Relaxed point defects in SeO2 (Pmc21)

Each is one defect in a periodic cell, named by the atoms that it adds and removes. Nearby atoms may have rearranged, and its site needn't be the most stable one. Unless it was free, the lattice is the bulk crystal's, which may come from another functional.

F in place of one O atom (FO63Se32, charge +1), loosely relaxed in r2SCAN+rVV10:
96
Lattice="-10.1614 0 0 -5.0807 8.9926 0 0 0 -14.6021" pbc="T T T"
Se -5.289 4.557 -14.596
Se -5.57 8.934 -14.151
O -7.674 4.328 -13.342
O -2.507 4.358 -13.318
O -7.252 8.752 -13.281
O -12.524 8.877 -13.349
O -11.296 2.526 -12.159
O -6.21 2.6 -12.17
O -8.755 7.12 -12.153
O -8.776 2.358 -12.061
O -3.689 2.4 -12.104
O -11.306 6.961 -12.1
O -13.863 7.096 -12.107
O -6.209 6.83 -11.947
Se -7.591 3.706 -11.826
Se -2.47 3.708 -11.816
Se -12.521 8.291 -11.828
Se -7.378 8.074 -11.634
O -10.175 0.391 -11.186
O -5.086 0.435 -11.22
O -4.728 4.898 -11.153
O -9.984 4.952 -11.237
Se -10.117 2.003 -10.892
Se -5.016 2.037 -10.91
Se -10.044 6.541 -10.898
Se -4.751 6.479 -10.778
O -7.428 2.004 -9.652
O -12.7 6.508 -9.659
O -7.633 6.538 -9.686
O -2.374 1.979 -9.643
O -8.793 3.831 -8.524
O -3.707 3.823 -8.502
O -11.332 3.927 -8.467
O -6.252 3.961 -8.457
O -11.393 8.347 -8.495
O -6.31 8.338 -8.486
O -13.932 8.412 -8.47
O -8.853 8.427 -8.466
Se -7.468 2.659 -8.15
Se -7.619 7.158 -8.155
Se -2.391 2.639 -8.142
Se -12.689 7.157 -8.135
O -10.16 1.48 -7.7
O -5.075 1.488 -7.701
O -10.006 5.981 -7.747
O -4.896 5.984 -7.733
Se -10.015 4.399 -7.321
Se -4.928 4.401 -7.309
Se -10.141 8.9 -7.293
Se -5.054 8.895 -7.288
O -7.786 0.132 -6.076
O -2.661 0.122 -6.068
O -7.617 4.628 -6.084
O -12.671 4.661 -6.056
O -6.37 1.895 -4.913
O -1.292 1.913 -4.88
O -9.007 6.398 -4.884
O -3.919 6.434 -4.86
O -8.922 2.079 -4.804
O -3.833 2.068 -4.824
O -11.545 6.612 -4.751
O -6.448 6.556 -4.82
Se -2.62 0.741 -4.55
Se -7.719 0.752 -4.56
Se -7.659 5.239 -4.565
Se -12.741 5.27 -4.537
O -5.223 4.049 -3.969
O -10.309 4.049 -3.913
O -10.109 8.559 -3.909
O -5.101 8.554 -3.899
Se -5.165 2.446 -3.663
Se -10.253 2.446 -3.624
Se -5.142 6.946 -3.619
Se -10.176 6.956 -3.612
O -7.595 2.534 -2.388
O -2.493 2.456 -2.366
O -7.786 6.983 -2.359
O -12.985 7.025 -2.256
O -6.404 0.578 -1.195
F -8.87 0.708 -1.157
O -3.861 0.657 -1.167
O -9.023 5.038 -1.178
O -6.482 5.128 -1.202
O -11.568 5.191 -1.198
O -3.942 4.991 -1.095
O -1.359 0.588 -0.956
Se -7.559 1.913 -0.888
Se -7.802 6.321 -0.862
Se -2.605 1.913 -0.834
Se -12.898 6.33 -0.783
O -10.376 3.017 -0.401
O -5.322 2.968 -0.435
O -10.167 7.521 -0.378
O -5.302 7.452 -0.155
Se -5.133 0.116 -0.002
Se -10.334 4.599 -0.006

F in place of one O atom (FO63Se32, charge -1), loosely relaxed in r2SCAN+rVV10:
96
Lattice="-10.1614 0 0 -5.0807 8.9926 0 0 0 -14.6021" pbc="T T T"
Se -9.968 0.123 -14.594
Se -4.958 0.107 -14.574
Se -10.192 4.564 -14.589
Se -5.104 4.637 -14.577
O -7.124 4.557 -13.524
O -12.69 8.967 -13.409
O -12.486 4.283 -13.336
O -7.704 8.751 -13.298
O -8.858 3.137 -12.445
O -11.296 2.207 -12.318
O -6.327 2.47 -12.18
O -3.755 2.461 -12.228
O -9.039 6.869 -12.11
O -11.6 7.052 -12.119
O -14.186 7.384 -12.128
Se -7.447 3.939 -11.999
O -6.481 6.889 -12.007
Se -2.325 3.535 -11.871
Se -12.755 8.427 -11.854
Se -7.782 8.141 -11.776
O -5.095 0.435 -11.254
O -4.874 5.023 -11.29
Se -9.916 1.764 -11.236
O -10.448 4.951 -11.082
Se -5.041 2.058 -11.003
Se -10.359 6.556 -10.883
Se -5.104 6.583 -10.873
F -0.725 0.233 -10.641
O -2.707 1.931 -9.654
O -7.577 2.014 -9.719
O -7.803 6.461 -9.559
O -12.876 6.575 -9.644
O -11.507 3.82 -8.517
O -8.941 3.856 -8.521
O -6.402 3.913 -8.464
O -3.856 3.891 -8.449
O -14.098 8.435 -8.377
O -11.556 8.37 -8.419
O -9.015 8.388 -8.367
O -6.486 8.268 -8.343
Se -7.656 2.63 -8.21
Se -2.622 2.582 -8.167
Se -12.862 7.156 -8.11
Se -7.802 7.076 -8.049
O -10.249 5.913 -7.691
O -10.369 1.452 -7.599
O -5.209 1.48 -7.631
O -5.104 5.957 -7.605
Se -10.24 4.311 -7.349
Se -5.125 4.356 -7.268
Se -10.306 8.888 -7.225
Se -5.246 8.866 -7.193
O -7.68 0.105 -5.974
O -2.616 0.081 -5.959
O -12.598 4.582 -6.022
O -7.493 4.594 -6.001
O -6.28 1.885 -4.809
O -1.206 1.86 -4.804
O -8.883 6.384 -4.842
O -3.794 6.392 -4.846
O -11.4 6.52 -4.786
O -3.756 2.043 -4.729
O -8.838 2.052 -4.733
O -6.325 6.546 -4.743
Se -7.632 0.734 -4.465
Se -2.563 0.717 -4.452
Se -12.622 5.216 -4.513
Se -7.542 5.228 -4.493
O -10.23 4.032 -3.903
O -5.123 4.041 -3.902
O -10.042 8.512 -3.874
O -4.934 8.524 -3.861
Se -10.177 2.436 -3.563
Se -5.089 2.445 -3.558
Se -10.088 6.906 -3.583
Se -4.977 6.916 -3.575
O -12.705 7.001 -2.355
O -7.428 2.549 -2.338
O -2.376 2.474 -2.313
O -7.727 6.982 -2.348
O -8.799 0.747 -1.209
O -3.719 0.664 -1.157
O -3.736 5.049 -1.174
O -11.365 5.176 -1.199
O -6.254 5.272 -1.231
O -1.191 0.524 -1.094
O -6.256 0.6 -1.147
O -8.829 5.001 -1.114
Se -12.717 6.336 -0.85
Se -2.388 1.842 -0.798
Se -7.45 1.909 -0.827
Se -7.651 6.342 -0.837
O -10.239 2.995 -0.455
O -5.136 3.055 -0.41
O -10.053 7.519 -0.391
O -4.848 7.539 -0.426

F in place of one O atom (FO63Se32, charge -3), loosely relaxed in r2SCAN+rVV10:
96
Lattice="-10.1614 0 0 -5.0807 8.9926 0 0 0 -14.6021" pbc="T T T"
Se -9.932 4.494 -14.575
Se -5.268 8.949 -14.534
O -2.515 4.419 -13.187
O -7.473 4.455 -13.22
O -8.003 8.822 -13.202
O -12.66 8.969 -13.212
O -8.903 2.659 -12.066
O -13.985 7.054 -12.069
O -6.368 7.135 -12.091
O -11.451 2.463 -11.981
O -6.341 2.495 -11.992
O -3.824 2.534 -12.019
O -11.4 7.078 -12.034
O -8.872 6.79 -11.839
Se -7.551 3.818 -11.729
Se -2.522 3.767 -11.699
Se -7.777 8.232 -11.709
Se -12.701 8.312 -11.732
O -10.033 0.51 -11.094
O -5.073 0.454 -11.069
O -5.139 5.026 -11.147
O -10.361 4.906 -11.022
Se -5.125 6.639 -10.874
Se -10.106 2.115 -10.819
Se -5.063 2.067 -10.794
Se -10.28 6.513 -10.736
O -7.624 2.011 -9.576
O -12.563 6.479 -9.588
O -2.559 2.026 -9.5
O -7.425 6.503 -9.512
O -13.894 8.326 -8.511
O -8.818 8.313 -8.454
O -8.904 3.908 -8.445
O -6.336 3.881 -8.441
O -3.823 3.957 -8.388
O -11.328 8.42 -8.445
O -6.273 8.498 -8.363
O -11.438 3.912 -8.346
Se -7.625 2.68 -8.077
Se -12.543 7.185 -8.097
Se -2.579 2.706 -8.01
Se -7.455 7.187 -8.023
O -9.974 1.518 -7.699
O -4.955 1.511 -7.725
O -5.122 6.038 -7.697
O -10.137 6.003 -7.644
Se -15.05 8.932 -7.263
Se -10.113 4.426 -7.21
Se -5.11 4.472 -7.224
Se -9.982 8.941 -7.234
O -7.673 0.148 -6.177
O -2.824 0.241 -6.175
O -7.785 4.513 -6.108
O -2.857 4.801 -6.027
O -1.372 2.066 -4.98
O -6.305 6.238 -5.023
O -8.98 1.927 -4.933
O -6.343 1.897 -4.943
O -3.903 2.163 -4.866
O -11.381 6.329 -4.895
O -8.86 6.565 -4.89
O -13.921 6.826 -4.676
Se -7.658 0.746 -4.626
Se -2.769 0.912 -4.632
Se -7.596 5.233 -4.607
Se -12.855 5.389 -4.491
O -5.611 8.625 -4.397
O -10.242 8.506 -3.955
O -10.192 3.982 -3.895
O -5.316 4.073 -3.788
Se -10.281 2.367 -3.714
Se -10.12 6.898 -3.657
Se -5.173 7.289 -3.559
Se -5.376 2.478 -3.459
O -7.266 2.398 -2.712
F -14.231 8.343 -2.528
O -2.515 2.5 -2.387
O -12.209 6.836 -2.424
O -7.542 7.019 -2.289
O -1.143 0.677 -1.318
O -3.748 5.367 -1.296
O -6.489 0.38 -1.189
O -3.798 0.563 -1.199
O -8.845 5.011 -1.181
Se -7.633 1.823 -1.07
O -6.319 5.003 -1.102
O -11.434 4.885 -0.976
Se -2.477 1.8 -0.904
Se -12.432 6.335 -0.878
Se -7.388 6.464 -0.751
O -4.752 3.082 -0.485
O -5.606 7.276 -0.409
O -10.047 2.884 -0.298
O -10.165 7.493 -0.268
Se -4.907 4.656 -0.073
Se -5.142 0.127 -0.04

F in place of one O atom (FO63Se32, charge -2, atomic moments summing to 0.7 μB), loosely relaxed in r2SCAN+rVV10:
96
Lattice="-10.1614 0 0 -5.0807 8.9926 0 0 0 -14.6021" pbc="T T T"
Se -0.059 0 -14.557
Se -9.953 4.516 -14.544
O -7.542 4.418 -13.252
O -12.68 8.884 -13.261
O -2.508 4.412 -13.248
O -7.844 8.88 -13.244
O -8.898 2.581 -12.075
O -3.823 2.559 -12.058
O -13.987 6.999 -12.065
O -6.367 7.08 -12.097
O -11.442 2.481 -12.028
O -6.342 2.472 -12.035
O -8.891 6.896 -11.958
O -11.418 7.013 -12.045
Se -7.579 3.772 -11.756
Se -12.701 8.254 -11.763
Se -7.704 8.258 -11.751
Se -2.523 3.774 -11.749
O -5.144 4.977 -11.159
O -10.109 0.484 -11.088
O -5.036 0.458 -11.108
O -10.236 4.913 -11.068
Se -5.124 6.587 -10.875
Se -10.135 2.092 -10.831
Se -5.061 2.069 -10.829
Se -10.204 6.522 -10.788
O -7.632 2.011 -9.588
O -12.651 6.472 -9.582
O -2.555 2.055 -9.532
O -7.564 6.483 -9.536
O -8.931 3.896 -8.462
O -6.355 3.901 -8.457
O -13.936 8.387 -8.512
O -11.38 8.408 -8.472
O -8.869 8.373 -8.461
O -11.462 3.955 -8.35
O -3.841 3.953 -8.405
O -6.325 8.453 -8.44
Se -7.634 2.688 -8.094
Se -12.646 7.187 -8.107
Se -7.567 7.19 -8.059
Se -2.573 2.724 -8.037
O -10.093 1.522 -7.697
O -5.035 1.515 -7.682
O -5.127 6.044 -7.707
O -10.129 6.016 -7.627
Se -15.167 8.929 -7.3
Se -10.11 8.927 -7.264
Se -10.116 4.434 -7.212
Se -5.125 4.476 -7.245
O -7.571 0.186 -6.13
O -2.703 0.245 -6.127
O -7.827 4.534 -6.126
O -2.822 4.793 -6
O -6.272 6.184 -5.004
O -8.97 1.922 -4.933
O -6.371 2.049 -4.855
O -1.355 2.08 -4.877
O -11.377 6.397 -4.881
O -8.83 6.572 -4.859
O -3.883 2.072 -4.805
O -13.924 6.834 -4.676
Se -7.609 0.787 -4.585
Se -2.606 0.801 -4.577
Se -7.6 5.208 -4.612
Se -12.819 5.403 -4.481
O -5.617 8.606 -4.424
O -10.175 8.543 -3.953
O -10.153 4.02 -3.881
Se -10.185 2.408 -3.657
O -5.114 4.06 -3.735
Se -10.101 6.933 -3.649
Se -5.151 7.281 -3.572
Se -5.129 2.446 -3.549
F -14.228 8.421 -2.57
O -7.721 2.319 -2.485
O -2.548 2.479 -2.362
O -12.225 6.871 -2.379
O -7.568 7.009 -2.305
O -1.157 0.683 -1.258
O -3.711 5.299 -1.285
O -6.432 0.456 -1.177
O -3.797 0.558 -1.174
O -6.298 5.024 -1.154
O -8.807 5.086 -1.152
O -11.365 4.894 -1.01
Se -7.759 1.737 -0.893
Se -2.503 1.801 -0.868
Se -12.441 6.319 -0.858
Se -7.469 6.38 -0.796
O -4.817 3.069 -0.442
O -9.983 2.92 -0.324
O -5.427 7.357 -0.331
O -10.151 7.488 -0.258
Se -4.922 4.655 -0.068
Se -5.133 0.121 -0.011

F in place of one O atom (FO63Se32, atomic moments summing to 0.7 μB), loosely relaxed in r2SCAN+rVV10:
96
Lattice="-10.1614 0 0 -5.0807 8.9926 0 0 0 -14.6021" pbc="T T T"
Se -5.07 0.087 -14.578
Se -10.276 4.535 -14.553
Se -5.179 4.6 -14.556
Se -5.221 8.948 -14.325
O -7.471 4.394 -13.338
O -2.477 4.378 -13.312
O -7.882 8.839 -13.284
O -12.72 8.917 -13.336
O -8.941 2.688 -12.166
O -11.465 2.439 -12.061
O -3.86 2.592 -12.138
O -13.98 7.02 -12.096
O -11.414 7.083 -12.13
O -6.361 7.111 -12.141
O -6.386 2.447 -12.034
O -8.893 6.847 -11.981
Se -7.563 3.794 -11.813
Se -2.519 3.755 -11.795
Se -7.743 8.22 -11.772
Se -12.719 8.301 -11.824
O -10.03 0.498 -11.209
O -5.03 0.454 -11.173
O -5.141 4.995 -11.199
O -10.347 4.922 -11.127
Se -10.113 2.097 -10.896
Se -5.047 2.06 -10.871
Se -5.121 6.601 -10.902
Se -10.274 6.526 -10.841
O -7.741 2.05 -9.632
O -2.633 1.987 -9.637
O -12.653 6.514 -9.63
O -7.484 6.5 -9.611
O -11.443 3.802 -8.485
O -6.358 3.843 -8.484
O -8.893 8.291 -8.504
O -13.971 8.35 -8.478
O -3.818 3.936 -8.447
O -8.897 4.008 -8.399
O -11.439 8.449 -8.439
O -6.346 8.483 -8.419
Se -2.617 2.63 -8.131
Se -7.697 2.685 -8.121
Se -12.66 7.154 -8.119
Se -7.537 7.156 -8.113
O -10.061 1.511 -7.66
O -4.982 1.475 -7.712
O -10.313 5.993 -7.688
O -5.128 5.986 -7.678
Se -10.257 4.411 -7.274
Se -5.126 4.398 -7.282
Se -15.177 8.915 -7.269
Se -10.102 8.883 -7.299
O -2.669 0.046 -6.071
O -7.721 0.124 -6.037
O -12.654 4.601 -6.049
O -7.456 4.632 -6.038
O -1.212 1.791 -4.923
O -6.276 1.88 -4.907
O -8.933 6.338 -4.868
O -3.843 6.402 -4.851
O -3.753 2.026 -4.835
O -11.458 6.512 -4.781
O -8.837 2.087 -4.734
O -6.38 6.609 -4.724
Se -2.599 0.68 -4.561
Se -7.629 0.749 -4.526
Se -12.69 5.209 -4.527
Se -7.547 5.239 -4.52
O -5.085 4.039 -3.987
O -10.335 3.993 -3.94
O -10.074 8.487 -3.902
O -4.94 8.538 -3.84
Se -10.249 2.393 -3.628
Se -5.079 2.439 -3.646
Se -10.132 6.882 -3.602
Se -5.014 6.933 -3.566
O -7.191 2.724 -2.463
O -2.457 2.398 -2.351
O -12.804 6.95 -2.305
O -7.784 6.943 -2.313
F -8.704 0.945 -1.634
O -6.347 0.595 -1.182
O -3.821 0.61 -1.156
O -11.472 5.122 -1.163
O -6.377 5.182 -1.164
O -1.26 0.514 -1.052
O -8.923 4.965 -1.095
O -3.845 4.993 -1.1
Se -7.405 2.012 -1.008
Se -2.488 1.795 -0.825
Se -12.787 6.313 -0.796
Se -7.751 6.306 -0.806
O -10.307 2.955 -0.353
O -10.193 7.497 -0.384
O -4.945 7.46 -0.387
O -5.242 2.997 -0.346

F in place of one O atom (FO63Se32, charge +1), loosely relaxed in HSE06:
96
Lattice="-10.1614 0 0 -5.0807 8.9926 0 0 0 -14.6021" pbc="T T T"
O -12.826 8.889 -13.359
O -7.689 8.927 -13.395
O -12.562 4.395 -13.339
O -7.535 4.395 -13.348
O -3.838 2.674 -12.158
O -11.389 7.139 -12.205
O -6.304 7.161 -12.199
O -6.376 2.481 -12.068
O -8.915 2.627 -12.15
O -13.926 6.947 -12.06
O -8.85 7.004 -12.146
O -11.461 2.457 -12.034
Se -12.73 8.272 -11.867
Se -7.646 8.305 -11.9
Se -7.581 3.785 -11.848
Se -2.482 3.791 -11.839
O -10.051 0.51 -11.172
O -4.965 0.531 -11.226
O -10.216 5.03 -11.246
O -5.22 5.029 -11.205
Se -10.168 6.628 -10.993
Se -5.132 6.623 -10.956
Se -10.107 2.109 -10.924
Se -5.033 2.121 -10.938
O -2.721 2.105 -9.563
O -12.47 6.532 -9.622
O -7.556 6.608 -9.642
O -7.712 2.103 -9.536
O -11.406 3.74 -8.394
O -6.35 3.943 -8.435
O -8.935 4.009 -8.358
O -3.826 4.105 -8.353
O -13.927 8.262 -8.424
O -8.839 8.418 -8.441
O -11.355 8.481 -8.383
O -6.28 8.442 -8.331
Se -2.706 2.734 -8.075
Se -7.654 2.783 -8.071
Se -12.409 7.102 -8.12
Se -7.598 7.184 -8.139
O -10.35 6.018 -7.71
O -4.981 1.554 -7.648
O -5.224 6.09 -7.63
F -10.017 1.25 -7.43
Se -10.263 4.45 -7.239
Se -5.165 4.51 -7.234
Se -4.931 8.511 -7.236
Se -10.037 8.981 -7.237
O -7.843 0.07 -6.037
O -2.705 0.121 -6.03
O -12.506 4.648 -6.039
O -7.488 4.617 -6.038
O -6.369 1.779 -4.894
O -1.283 1.863 -4.882
O -8.899 6.345 -4.878
O -3.822 6.313 -4.87
O -8.923 2.029 -4.788
O -3.846 2.038 -4.779
O -6.337 6.51 -4.779
O -11.422 6.566 -4.751
Se -7.754 0.709 -4.534
Se -2.64 0.751 -4.525
Se -12.593 5.246 -4.522
Se -7.549 5.225 -4.527
O -10.297 4.003 -3.959
O -5.292 3.963 -3.97
O -4.943 8.465 -3.951
O -9.982 8.494 -3.916
Se -10.262 2.417 -3.64
Se -5.21 2.381 -3.646
Se -10.054 6.907 -3.618
Se -5.001 6.881 -3.625
O -7.52 2.418 -2.399
O -2.419 2.461 -2.399
O -12.856 6.905 -2.382
O -7.722 6.922 -2.394
O -6.339 0.504 -1.169
O -1.253 0.532 -1.187
O -8.877 0.646 -1.23
O -3.794 0.691 -1.247
O -8.92 5.019 -1.165
O -6.38 5.142 -1.216
O -11.46 5.159 -1.215
O -3.841 4.98 -1.136
Se -7.545 1.792 -0.898
Se -2.45 1.823 -0.903
Se -12.811 6.281 -0.881
Se -7.708 6.297 -0.891
O -10.021 7.513 -0.455
O -10.28 3.015 -0.398
O -5.231 2.992 -0.391
O -4.995 7.501 -0.431
Se -10.099 0.085 -0.056
Se -4.99 0.093 -0.067
Se -10.245 4.593 -0.031
Se -5.186 4.569 -0.023

F in place of one O atom (FO63Se32, atomic moments summing to 0.8 μB), loosely relaxed in HSE06:
96
Lattice="-10.1614 0 0 -5.0807 8.9926 0 0 0 -14.6021" pbc="T T T"
Se -5.176 0.039 -14.597
Se -5.012 4.549 -14.595
O -7.703 4.426 -13.357
O -2.721 4.371 -13.305
O -12.623 8.917 -13.341
O -7.453 8.928 -13.329
O -11.407 2.671 -12.166
O -6.325 2.669 -12.167
O -14.018 7.166 -12.161
O -8.928 7.229 -12.179
O -8.889 2.528 -12.119
O -11.463 7.006 -12.089
O -3.795 2.433 -11.991
O -6.385 6.98 -12.04
Se -7.677 3.802 -11.856
Se -2.61 3.764 -11.804
Se -12.674 8.301 -11.839
Se -7.549 8.315 -11.829
O -10.032 5.066 -11.267
O -5.267 0.527 -11.172
O -10.242 0.553 -11.201
O -4.981 5.028 -11.211
Se -10.113 6.651 -10.958
Se -10.203 2.148 -10.926
Se -5.184 2.12 -10.897
Se -5.029 6.617 -10.913
O -7.592 2.084 -9.67
O -2.217 2.088 -9.666
O -12.888 6.629 -9.686
O -7.797 6.655 -9.649
O -3.754 3.719 -8.548
O -8.834 3.987 -8.542
O -6.303 3.964 -8.492
O -11.525 8.323 -8.463
O -11.441 4.193 -8.415
O -8.96 8.547 -8.362
O -6.406 8.329 -8.339
Se -2.24 2.689 -8.154
Se -7.564 2.757 -8.189
O -14.063 8.453 -8.238
Se -12.823 7.131 -8.146
Se -7.849 7.188 -8.121
F -10.474 1.962 -7.776
O -4.85 5.912 -7.753
O -5.341 1.502 -7.661
O -9.982 6.098 -7.688
Se -4.909 4.323 -7.386
Se -10.045 4.498 -7.35
Se -10.353 8.93 -7.265
Se -5.23 8.588 -7.096
O -7.513 0.006 -5.976
O -2.345 0.019 -5.959
O -2.667 4.515 -6.013
O -7.716 4.563 -6.046
O -8.892 1.804 -4.858
O -3.809 1.768 -4.857
O -11.403 6.262 -4.861
O -6.315 6.304 -4.856
O -6.334 1.943 -4.775
O -8.875 6.462 -4.773
O -3.791 6.453 -4.754
O -1.261 1.992 -4.727
Se -7.554 0.67 -4.495
Se -2.445 0.679 -4.476
Se -12.759 5.141 -4.521
Se -7.665 5.167 -4.542
O -10.001 3.947 -3.906
O -4.949 3.913 -3.92
O -10.285 8.409 -3.921
O -5.159 8.426 -3.92
Se -5.004 2.324 -3.624
Se -10.061 2.358 -3.613
Se -10.218 6.819 -3.631
Se -5.127 6.833 -3.62
O -7.694 2.409 -2.356
O -7.494 6.914 -2.364
O -2.686 2.395 -2.332
O -12.579 6.866 -2.337
O -6.365 0.612 -1.187
O -1.283 0.646 -1.187
O -3.788 5.104 -1.167
O -8.868 5.154 -1.196
O -8.908 0.503 -1.147
O -3.826 0.456 -1.101
O -11.409 4.948 -1.1
O -6.32 4.999 -1.14
Se -7.69 1.776 -0.86
Se -7.52 6.288 -0.866
Se -2.638 1.761 -0.838
Se -12.61 6.244 -0.838
O -9.99 2.977 -0.4
O -4.997 2.971 -0.366
O -10.298 7.455 -0.359
O -5.192 7.491 -0.379
Se -0.067 0.075 -0.009
Se -10.046 4.548 -0.007

F in place of one O atom (FO63Se32, charge -1), loosely relaxed in HSE06:
96
Lattice="-10.1614 0 0 -5.0807 8.9926 0 0 0 -14.6021" pbc="T T T"
Se -5.17 0.038 -14.556
Se -0.079 0.073 -14.579
Se -10.042 4.548 -14.59
Se -5.027 4.565 -14.573
O -7.666 4.471 -13.369
O -2.755 4.412 -13.296
O -12.569 8.913 -13.317
O -7.415 8.945 -13.339
O -8.882 2.584 -12.179
O -11.393 2.74 -12.208
O -6.314 2.689 -12.182
O -13.994 7.189 -12.157
O -8.897 7.274 -12.177
O -6.339 7.015 -12.057
O -3.788 2.448 -11.989
O -11.422 7.009 -12.05
Se -7.668 3.826 -11.871
Se -2.613 3.79 -11.799
Se -12.637 8.298 -11.809
Se -7.493 8.337 -11.827
O -10.227 0.598 -11.272
O -5.266 0.541 -11.186
O -4.963 5.048 -11.21
O -9.956 5.095 -11.248
Se -10.196 2.185 -10.959
Se -5.187 2.132 -10.905
Se -4.99 6.633 -10.89
Se -10.045 6.678 -10.93
O -2.113 2.098 -9.789
O -12.955 6.609 -9.754
O -7.674 2.097 -9.737
O -7.735 6.767 -9.705
O -3.741 3.543 -8.617
O -6.306 3.894 -8.561
O -8.802 4.089 -8.577
O -11.556 8.262 -8.52
O -11.477 4.234 -8.435
O -8.975 8.6 -8.393
O -6.444 8.487 -8.298
Se -2.096 2.62 -8.237
Se -7.619 2.758 -8.247
Se -12.904 7.074 -8.182
Se -7.749 7.312 -8.16
O -14.06 8.391 -8.217
F -10.411 2.108 -8.029
O -4.784 5.788 -7.892
O -5.468 1.458 -7.674
O -10.023 6.138 -7.692
Se -4.868 4.212 -7.487
Se -10.049 4.545 -7.392
Se -10.407 8.874 -7.325
Se -5.209 8.523 -6.954
O -7.706 4.511 -6.031
O -2.657 4.464 -5.994
O -12.647 8.959 -5.925
O -7.518 8.957 -5.884
O -11.41 6.245 -4.851
O -8.912 1.82 -4.812
O -3.844 1.779 -4.809
O -6.322 6.267 -4.835
O -8.88 6.413 -4.768
O -6.368 1.916 -4.743
O -1.296 1.956 -4.704
O -3.791 6.409 -4.74
Se -7.6 0.648 -4.462
Se -12.751 5.104 -4.513
Se -7.659 5.121 -4.534
Se -2.504 0.656 -4.428
O -10.064 3.928 -3.874
O -5.004 3.904 -3.879
O -10.268 8.379 -3.9
O -5.157 8.389 -3.879
Se -10.109 2.335 -3.59
Se -5.052 2.312 -3.593
Se -10.212 6.785 -3.628
Se -5.127 6.79 -3.609
O -7.69 2.413 -2.301
O -2.69 2.417 -2.29
O -12.576 6.871 -2.308
O -7.514 6.929 -2.344
O -1.278 0.664 -1.162
O -8.875 5.161 -1.18
O -8.904 0.496 -1.108
O -3.828 0.467 -1.074
O -6.359 0.608 -1.145
O -11.415 4.947 -1.07
O -6.323 5.02 -1.133
O -3.796 5.113 -1.145
Se -7.691 1.769 -0.813
Se -2.64 1.77 -0.805
Se -12.614 6.247 -0.812
Se -7.528 6.301 -0.848
O -9.986 2.979 -0.392
O -5.205 7.492 -0.363
O -5.011 2.987 -0.341
O -10.283 7.454 -0.327

Br in place of one Se atom (BrO64Se31, charge +1), loosely relaxed in r2SCAN+rVV10:
96
Lattice="-10.1614 0 0 -5.0807 8.9926 0 0 0 -14.6021" pbc="T T T"
Se -4.941 0.095 -14.595
Se -10.241 4.559 -14.58
Se -9.92 0.053 -14.52
O -12.581 4.404 -13.372
O -7.442 4.402 -13.353
O -12.843 8.913 -13.387
O -7.747 8.914 -13.382
O -8.93 2.696 -12.197
O -3.851 2.667 -12.19
O -11.409 7.179 -12.22
O -6.326 7.164 -12.211
O -6.381 2.427 -12.054
O -11.453 2.469 -12.094
O -13.965 6.986 -12.101
O -8.882 6.972 -12.108
Se -12.765 8.299 -11.852
Se -7.684 8.299 -11.857
Se -7.543 3.797 -11.833
Se -2.486 3.799 -11.847
O -10.036 0.514 -11.245
O -4.948 0.485 -11.237
O -10.3 5.022 -11.221
O -5.19 5.015 -11.219
Se -10.103 2.115 -10.926
Se -5.012 2.085 -10.914
Se -10.229 6.624 -10.933
Se -5.151 6.618 -10.925
O -2.635 2.027 -9.675
O -7.789 2.062 -9.658
O -7.533 6.525 -9.708
O -12.62 6.58 -9.697
O -11.44 3.83 -8.509
O -6.366 3.823 -8.514
O -3.822 3.973 -8.474
O -8.913 8.309 -8.532
O -13.984 8.371 -8.485
O -6.381 8.466 -8.459
O -8.898 4.036 -8.394
O -11.472 8.514 -8.398
Se -2.618 2.659 -8.164
Se -7.579 7.137 -8.191
Se -12.666 7.17 -8.171
Se -7.719 2.687 -8.147
O -4.957 1.491 -7.661
O -10.321 6.022 -7.705
O -5.18 5.997 -7.733
O -10.123 1.496 -7.619
Se -10.27 4.44 -7.286
Se -5.14 4.413 -7.319
Se -10.092 8.891 -7.297
Se -5.076 8.888 -7.293
O -12.642 4.573 -6.052
O -2.641 0.067 -6.043
O -7.436 4.586 -6.004
O -7.732 0.008 -5.927
O -6.281 1.805 -4.872
O -8.951 6.266 -4.859
O -3.87 6.37 -4.889
O -8.865 2.034 -4.767
O -11.456 6.497 -4.79
O -1.294 1.785 -4.699
O -3.794 1.977 -4.699
O -6.39 6.602 -4.72
Se -2.654 0.586 -4.497
Br -7.77 0.822 -4.512
Se -12.698 5.205 -4.539
Se -7.535 5.211 -4.496
O -5.144 3.982 -3.887
O -10.044 8.46 -3.9
O -4.926 8.525 -3.839
O -10.49 3.98 -3.715
Se -10.134 6.856 -3.599
Se -5.008 6.913 -3.581
Se -5.12 2.389 -3.549
Se -10.589 2.428 -3.276
O -7.447 2.443 -2.38
O -12.771 6.961 -2.359
O -2.244 2.438 -2.324
O -7.754 6.94 -2.323
O -8.814 0.689 -1.178
O -3.714 0.727 -1.22
O -3.792 5.005 -1.157
O -11.411 5.166 -1.19
O -6.333 5.162 -1.202
O -6.27 0.521 -1.143
O -1.182 0.482 -1.068
O -8.878 4.957 -1.097
Se -7.451 1.852 -0.85
Se -12.763 6.325 -0.848
Se -7.692 6.298 -0.818
Se -2.337 1.754 -0.743
O -10.301 2.968 -0.4
O -5.157 2.987 -0.412
O -9.99 7.513 -0.417
O -4.86 7.481 -0.381
Se -5.124 4.574 -0.001
